Relaxed structures: Pnma SrSnO3(001) on P21/c LaTaO4(100)

1 cell of SrSnO3(001) on 1 of LaTaO4(100), with [100] along [010]; the film is strained by −2.8% and −3.5% in the plane and +2.5% along its normal. The learned potential PET-MAD placed the film on the substrate, for up to three pairs of terminations. DFT then relaxed up to 6 Å on each side of the interface, with the rest of the substrate held and the rest of the film rigid, and the same atoms of each slab alone.

The interface (12 La, 90 O, 14 Sn, 14 Sr and 12 Ta atoms), relaxed in r2SCAN+rVV10:
142
Lattice="5.5612 0 0 0 7.7989 0 0 0 56" pbc="T T F"
O 0.044 1.826 6.902
O 2.738 5.723 6.902
O 2.841 1.549 7.218
O 5.502 5.449 7.217
La 4.105 3.585 7.514
La 4.237 7.484 7.521
Ta 1.314 1.712 8.329
Ta 1.468 5.61 8.33
O 1.811 3.674 8.423
O 0.972 7.573 8.42
O 5.115 2.254 9.35
O 3.227 6.155 9.352
O 2.341 1.475 10.061
O 0.441 5.376 10.062
O 4.637 0.027 10.952
Ta 4.073 1.917 10.97
O 3.706 3.927 10.953
Ta 4.27 5.817 10.972
O 5.506 2.197 12.232
O 2.836 6.096 12.232
La 1.271 0.104 12.281
La 1.509 4.004 12.281
O 2.873 1.884 12.573
O 5.469 5.783 12.573
O 0.092 0.253 14.325
O 2.689 4.153 14.325
La 4.052 2.033 14.617
La 4.29 5.932 14.617
O 0.056 3.839 14.666
O 2.725 7.739 14.666
Ta 1.301 0.177 15.929
O 1.86 2.111 15.935
Ta 1.479 4.077 15.929
O 0.921 6.011 15.935
O 5.09 0.714 16.779
O 3.252 4.613 16.779
O 0.471 3.814 17.586
O 2.31 7.713 17.586
Ta 4.082 0.451 18.435
O 3.702 2.416 18.43
Ta 4.26 4.35 18.435
O 4.64 6.316 18.43
O 5.506 0.688 19.698
La 1.509 2.494 19.747
O 2.836 4.587 19.698
La 1.271 6.394 19.747
O 2.873 0.375 20.04
O 5.469 4.274 20.04
O 2.689 2.643 21.791
O 0.092 6.543 21.791
La 4.052 0.524 22.084
O 0.056 2.33 22.133
La 4.29 4.423 22.084
O 2.725 6.23 22.133
O 1.859 0.601 23.414
Ta 1.486 2.58 23.388
O 0.941 4.501 23.431
Ta 1.291 6.486 23.4
O 3.26 3.036 24.243
O 5.134 6.943 24.317
O 0.468 2.292 25.03
O 2.313 6.239 25.06
O 3.777 0.816 25.939
O 4.576 4.729 25.908
Ta 4.231 2.757 25.958
Ta 4.085 6.65 26.033
La 1.467 0.864 26.904
La 1.294 4.786 26.903
O 2.703 2.938 27.044
O 0.004 6.83 27.24
O 5.431 2.693 27.491
O 2.906 6.552 27.549
O 1.088 0.765 29.288
O 1.014 4.874 29.298
O 2.82 2.828 29.949
Sr 5.385 2.812 29.899
Sr 5.28 6.739 30.017
Sn 2.531 4.727 30.543
Sn 2.549 0.932 30.574
O 2.849 6.723 30.728
O 4.319 1.142 31.53
O 4.291 4.498 31.541
O 1.541 4.516 32.235
O 1.551 1.135 32.255
O 5.47 6.726 32.771
Sn 5.397 0.865 33.286
Sn 5.394 4.784 33.275
Sr 2.78 2.836 33.425
Sr 2.5 6.718 33.355
O 5.302 2.824 33.759
O 3.861 0.576 34.631
O 3.864 5.07 34.633
O 1.06 0.573 34.939
O 1.061 5.074 34.938
O 2.546 2.823 35.807
Sn 2.597 0.873 36.257
Sr 5.479 2.823 36.262
Sn 2.598 4.772 36.257
Sr 5.277 6.723 36.252
O 2.649 6.722 36.707
O 4.134 1.175 37.575
O 4.134 4.472 37.576
O 1.353 1.175 37.87
O 1.354 4.472 37.869
O 5.43 6.722 38.737
Sn 5.378 0.873 39.188
Sr 2.699 2.823 39.183
Sn 5.378 4.772 39.188
Sr 2.497 6.723 39.193
O 5.326 2.822 39.637
O 3.841 0.573 40.506
O 3.842 5.073 40.506
O 1.06 0.573 40.8
O 1.061 5.074 40.8
O 2.546 2.823 41.668
Sn 2.597 0.873 42.118
Sr 5.479 2.823 42.123
Sn 2.598 4.772 42.118
Sr 5.277 6.723 42.113
O 2.649 6.722 42.568
O 4.134 1.175 43.437
O 4.134 4.472 43.437
O 1.353 1.175 43.731
O 1.354 4.472 43.73
O 5.455 6.723 44.591
Sr 2.443 6.724 44.978
Sn 5.376 0.87 45.062
Sr 2.677 2.823 45.061
Sn 5.377 4.775 45.062
O 5.303 2.823 45.53
O 3.707 0.617 46.188
O 3.705 5.028 46.187
O 0.997 0.584 46.754
O 0.996 5.063 46.754
O 2.276 2.825 47.819
Sn 2.69 0.803 47.909
Sn 2.69 4.845 47.908
Sr 5.36 2.825 48.028
Sr 5.355 6.725 48.342
O 2.245 6.723 48.597
O 4.272 0.96 49.031
O 4.274 4.69 49.029

The strained slab of Pnma SrSnO3(001) alone (42 O, 14 Sn and 14 Sr atoms), relaxed in r2SCAN+rVV10:
70
Lattice="5.5612 0 0 0 7.7989 0 0 0 33.6" pbc="T T F"
O 0.958 0.791 6.961
O 0.958 4.871 6.961
O 2.951 2.831 7.406
Sr 5.429 2.832 7.612
Sr 5.418 6.731 7.943
Sn 2.534 0.951 8.083
Sn 2.534 4.712 8.083
O 2.931 6.731 8.185
O 4.229 1.172 9.226
O 4.229 4.49 9.227
O 1.522 1.137 9.802
O 1.521 4.525 9.802
O 5.486 6.731 10.451
Sn 5.412 0.885 10.918
Sn 5.412 4.778 10.918
Sr 2.549 6.731 10.925
Sr 2.784 2.831 11.006
O 5.326 2.831 11.391
O 3.879 0.577 12.25
O 3.879 5.085 12.25
O 1.085 0.582 12.551
O 1.085 5.082 12.551
O 2.57 2.831 13.419
Sn 2.621 0.882 13.87
Sr 5.503 2.832 13.874
Sn 2.622 4.781 13.869
Sr 5.301 6.731 13.864
O 2.673 6.73 14.319
O 4.158 1.183 15.188
O 4.158 4.48 15.188
O 1.377 1.183 15.482
O 1.378 4.48 15.481
O 5.454 6.73 16.349
Sn 5.402 0.881 16.8
Sr 2.723 2.832 16.795
Sn 5.402 4.78 16.8
Sr 2.521 6.731 16.805
O 5.35 2.831 17.25
O 3.865 0.581 18.119
O 3.866 5.082 18.119
O 1.085 0.582 18.412
O 1.085 5.082 18.412
O 2.57 2.831 19.28
Sn 2.621 0.882 19.731
Sr 5.503 2.832 19.735
Sn 2.622 4.781 19.731
Sr 5.301 6.731 19.726
O 2.673 6.73 20.18
O 4.158 1.183 21.049
O 4.158 4.48 21.05
O 1.377 1.183 21.343
O 1.378 4.48 21.342
O 5.479 6.731 22.203
Sr 2.467 6.732 22.59
Sn 5.4 0.878 22.674
Sr 2.701 2.832 22.673
Sn 5.401 4.784 22.674
O 5.327 2.831 23.142
O 3.731 0.625 23.8
O 3.729 5.036 23.799
O 1.021 0.592 24.366
O 1.02 5.072 24.367
O 2.3 2.833 25.431
Sn 2.714 0.812 25.522
Sn 2.714 4.853 25.521
Sr 5.384 2.834 25.641
Sr 5.379 6.734 25.954
O 2.269 6.732 26.21
O 4.296 0.968 26.643
O 4.298 4.698 26.642

The interface (12 La, 90 O, 14 Sn, 14 Sr and 12 Ta atoms), relaxed in r2SCAN+rVV10:
142
Lattice="5.5612 0 0 0 7.7989 0 0 0 56" pbc="T T F"
O 0.044 1.826 6.846
O 2.738 5.723 6.846
O 2.841 1.549 7.162
O 5.502 5.449 7.162
La 4.105 3.585 7.458
La 4.237 7.484 7.466
Ta 1.314 1.712 8.273
Ta 1.468 5.61 8.274
O 1.811 3.674 8.367
O 0.972 7.573 8.364
O 5.115 2.254 9.295
O 3.227 6.155 9.296
O 2.341 1.475 10.006
O 0.441 5.376 10.007
O 4.637 0.027 10.896
Ta 4.073 1.917 10.915
O 3.706 3.927 10.898
Ta 4.27 5.817 10.916
La 1.271 0.104 12.225
O 5.506 2.197 12.176
La 1.509 4.004 12.225
O 2.836 6.096 12.176
O 2.873 1.884 12.518
O 5.469 5.783 12.518
O 0.092 0.253 14.269
O 2.689 4.153 14.269
La 4.052 2.033 14.562
O 0.056 3.839 14.611
La 4.29 5.932 14.562
O 2.725 7.739 14.611
Ta 1.301 0.177 15.874
O 1.86 2.111 15.879
Ta 1.479 4.077 15.874
O 0.921 6.011 15.879
O 5.09 0.714 16.723
O 3.252 4.613 16.723
O 0.471 3.814 17.53
O 2.31 7.713 17.53
Ta 4.082 0.451 18.38
O 3.702 2.416 18.374
Ta 4.26 4.35 18.38
O 4.64 6.316 18.374
O 5.506 0.688 19.643
O 2.836 4.587 19.643
La 1.509 2.494 19.691
La 1.271 6.394 19.691
O 2.873 0.375 19.984
O 5.469 4.274 19.984
O 2.689 2.643 21.735
O 0.092 6.543 21.735
La 4.052 0.524 22.028
La 4.29 4.423 22.028
O 0.056 2.33 22.077
O 2.725 6.23 22.077
O 1.828 0.596 23.341
Ta 1.489 2.588 23.345
Ta 1.291 6.491 23.326
O 0.948 4.499 23.355
O 3.281 3.008 24.19
O 5.061 6.93 24.189
O 0.513 2.332 25.028
O 2.269 6.232 25.004
O 3.679 0.842 25.846
O 4.629 4.744 25.822
Ta 4.257 2.751 25.913
Ta 4.066 6.658 25.872
La 1.197 4.83 26.927
La 1.581 0.944 27.04
O 2.765 3.127 27.013
O 5.524 6.999 27.055
O 5.389 2.555 27.524
O 2.917 6.435 27.482
O 2.904 1.297 28.977
O 0.182 4.964 29.098
Sr 4.291 7.063 29.413
Sr 4.273 3.192 29.792
O 1.13 7.265 30.025
Sn 1.466 5.301 30.54
Sn 1.796 1.25 30.611
O 1.743 3.264 30.672
O 3.333 5.528 31.269
O 3.382 0.764 31.658
O 0.607 1.214 32.212
O 0.589 5.392 32.283
O 4.298 3.265 32.712
Sn 4.385 5.205 33.221
Sn 4.43 1.312 33.271
Sr 1.509 3.275 33.358
Sr 1.757 7.197 33.409
O 4.378 7.136 33.754
O 2.877 1.584 34.629
O 2.863 4.95 34.59
O 0.06 1.606 34.915
O 0.059 4.904 34.915
O 1.545 7.154 35.783
Sn 1.596 1.305 36.234
Sr 4.275 3.255 36.229
Sn 1.596 5.205 36.234
Sr 4.478 7.155 36.239
O 1.648 3.254 36.684
O 3.133 1.004 37.553
O 3.132 5.506 37.552
O 0.353 1.004 37.846
O 0.352 5.506 37.846
O 4.428 3.254 38.714
Sn 4.377 1.304 39.164
Sr 1.495 3.255 39.169
Sn 4.377 5.204 39.164
Sr 1.697 7.154 39.16
O 4.325 7.154 39.614
O 2.84 1.606 40.483
O 2.84 4.904 40.483
O 0.06 1.606 40.776
O 0.059 4.904 40.776
O 1.545 7.154 41.645
Sn 1.596 1.305 42.095
Sr 4.275 3.255 42.09
Sn 1.596 5.205 42.095
Sr 4.478 7.155 42.1
O 1.648 3.254 42.545
O 3.133 1.004 43.414
O 3.132 5.506 43.413
O 0.353 1.004 43.707
O 0.352 5.506 43.707
O 4.349 3.261 44.55
Sn 4.367 1.313 45.033
Sr 1.556 3.219 44.966
Sn 4.401 5.194 45.042
Sr 1.686 7.152 45.037
O 4.389 7.154 45.493
O 2.73 4.977 46.143
O 0.202 1.766 46.37
O 2.969 1.532 46.608
O 0.01 4.908 46.829
O 1.54 7.146 47.65
Sn 1.336 1.337 47.927
Sn 1.766 5.127 47.891
Sr 4.347 7.14 47.979
Sr 4.316 3.201 48.28
O 1.702 3.203 48.527
O 5.347 1.161 49.125
O 3.318 5.33 49.057

The strained slab of Pnma SrSnO3(001) alone (42 O, 14 Sn and 14 Sr atoms), relaxed in r2SCAN+rVV10:
70
Lattice="5.5612 0 0 0 7.7989 0 0 0 33.6" pbc="T T F"
O 3.36 1.445 6.865
O 5.408 5.083 6.899
O 1.509 7.189 7.45
Sr 4.396 7.193 7.651
Sn 1.804 1.272 8.036
Sr 4.368 3.273 7.98
Sn 1.399 5.275 8.057
O 1.612 3.266 8.294
O 3.157 5.5 9.134
O 0.118 1.066 9.278
O 2.848 0.971 9.685
O 0.438 5.435 9.8
O 4.374 3.264 10.474
Sn 4.36 1.312 10.927
Sr 1.508 3.246 10.915
Sn 4.341 5.221 10.906
Sr 1.603 7.167 10.995
O 4.387 7.164 11.381
O 2.806 4.949 12.203
O 2.887 1.647 12.337
O 0.049 1.616 12.539
O 0.048 4.915 12.539
O 1.534 7.164 13.407
Sn 1.585 1.315 13.857
Sr 4.264 3.265 13.852
Sn 1.585 5.215 13.857
Sr 4.467 7.165 13.862
O 1.637 3.264 14.307
O 3.122 1.014 15.176
O 3.121 5.516 15.175
O 0.342 1.014 15.469
O 0.341 5.516 15.47
O 4.418 3.264 16.337
Sn 4.366 1.315 16.788
Sr 1.484 3.265 16.793
Sn 4.366 5.214 16.788
Sr 1.686 7.165 16.783
O 4.314 7.164 17.237
O 2.829 1.616 18.106
O 2.829 4.914 18.106
O 0.049 1.616 18.4
O 0.048 4.915 18.4
O 1.534 7.164 19.268
Sn 1.585 1.315 19.718
Sr 4.264 3.265 19.713
Sn 1.585 5.215 19.718
Sr 4.467 7.165 19.723
O 1.637 3.264 20.168
O 3.122 1.014 21.037
O 3.121 5.516 21.037
O 0.342 1.014 21.33
O 0.341 5.516 21.331
O 4.338 3.271 22.174
Sr 1.544 3.229 22.589
Sn 4.356 1.323 22.656
Sn 4.39 5.205 22.666
Sr 1.675 7.162 22.66
O 4.378 7.164 23.117
O 2.719 4.987 23.766
O 0.191 1.776 23.993
O 2.958 1.542 24.231
O 5.56 4.918 24.453
O 1.528 7.156 25.273
Sn 1.325 1.347 25.55
Sn 1.755 5.137 25.514
Sr 4.336 7.15 25.602
Sr 4.305 3.211 25.903
O 1.691 3.213 26.151
O 5.336 1.171 26.748
O 3.307 5.341 26.68
